Relaxed surfaces of WZnAl2 (I4/mmm)

Miller indices refer to the conventional cell with roughly a = 3.7 Å, c = 8.3 Å. A slab's termination, or an adsorbate's site, needn't be the most stable one. Unless it was free, the lattice is the bulk crystal's, which may come from another functional.

A (112) slab (8 Al, 4 W and 4 Zn atoms), relaxed in RPBE:
16
Lattice="4.9714 0 0 0 5.3986 0 0 0 21.5403" pbc="T T F"
Zn 0.085 2.699 7.082
Al 2.511 1.297 7.369
Al 2.511 4.102 7.369
W 4.967 0 7.526
Al 1.001 1.354 9.62
W 3.506 2.699 9.572
Al 1.001 4.045 9.62
Zn 3.459 0 9.69
Al 4.545 1.346 11.92
Zn 2.087 2.699 11.851
Al 4.545 4.053 11.92
W 2.039 0 11.969
W 0.579 2.699 14.015
Al 3.035 1.403 14.172
Al 3.035 3.996 14.172
Zn 0.49 0 14.459

A (112) slab with H added as an adsorbate (16 Al, 1 H, 8 W and 8 Zn atoms), relaxed in RPBE with the first 16 atoms held:
33
Lattice="4.9714 5.3986 0 -4.9714 5.3986 0 0 0 21.5403" pbc="T T F"
Zn 0.085 2.699 5.832
Zn 0.085 8.098 5.832
Al -2.46 4.102 6.119
Al 2.511 4.102 6.119
Al -2.46 6.695 6.119
Al 2.511 6.695 6.119
W -0.005 5.399 6.276
W 4.967 5.399 6.276
W -1.465 2.699 8.322
W -1.465 8.098 8.322
Al 1.001 1.354 8.37
Al 1.001 4.045 8.37
Zn -1.513 5.399 8.44
Zn 3.459 5.399 8.44
Al 1.001 6.752 8.37
Al 1.001 9.444 8.37
Zn 2.089 2.696 10.588
Al -0.418 4.045 10.643
Zn 2.078 8.093 10.591
Al -0.439 1.349 10.66
W -2.942 5.386 10.744
W 2.03 5.409 10.731
Al -0.45 6.728 10.658
Al -0.427 9.453 10.672
W 0.595 2.701 12.745
W 0.633 8.137 12.796
Al -1.859 4.002 12.886
Al 3.031 3.984 12.905
Al -1.906 6.799 12.93
Al 3.041 6.81 12.955
Zn -4.551 5.437 13.178
Zn 0.522 5.426 13.21
H 1.429 9.137 14.076

A (112) slab with H added as an adsorbate (16 Al, 1 H, 8 W and 8 Zn atoms), relaxed in RPBE with the first 16 atoms held:
33
Lattice="4.9714 5.3986 0 -4.9714 5.3986 0 0 0 21.5403" pbc="T T F"
Zn 0.085 2.699 5.832
Zn 0.085 8.098 5.832
Al -2.46 4.102 6.119
Al 2.511 4.102 6.119
Al -2.46 6.695 6.119
Al 2.511 6.695 6.119
W -0.005 5.399 6.276
W 4.967 5.399 6.276
W -1.465 2.699 8.322
W -1.465 8.098 8.322
Al 1.001 1.354 8.37
Al 1.001 4.045 8.37
Zn -1.513 5.399 8.44
Zn 3.459 5.399 8.44
Al 1.001 6.752 8.37
Al 1.001 9.444 8.37
Zn 2.098 2.699 10.604
Zn 2.092 8.098 10.59
Al -0.432 1.329 10.673
Al -0.432 4.07 10.673
W -2.934 5.407 10.723
W 2.037 5.39 10.723
Al -0.42 6.751 10.664
Al -0.42 9.445 10.664
W 0.623 2.699 12.826
W 0.601 8.098 12.756
Al -1.914 3.997 12.901
Al 3.065 3.996 12.929
Al -1.906 6.802 12.929
Al 3.057 6.801 12.901
Zn -4.471 5.405 13.245
Zn 0.501 5.392 13.245
H 0.73 2.699 14.572
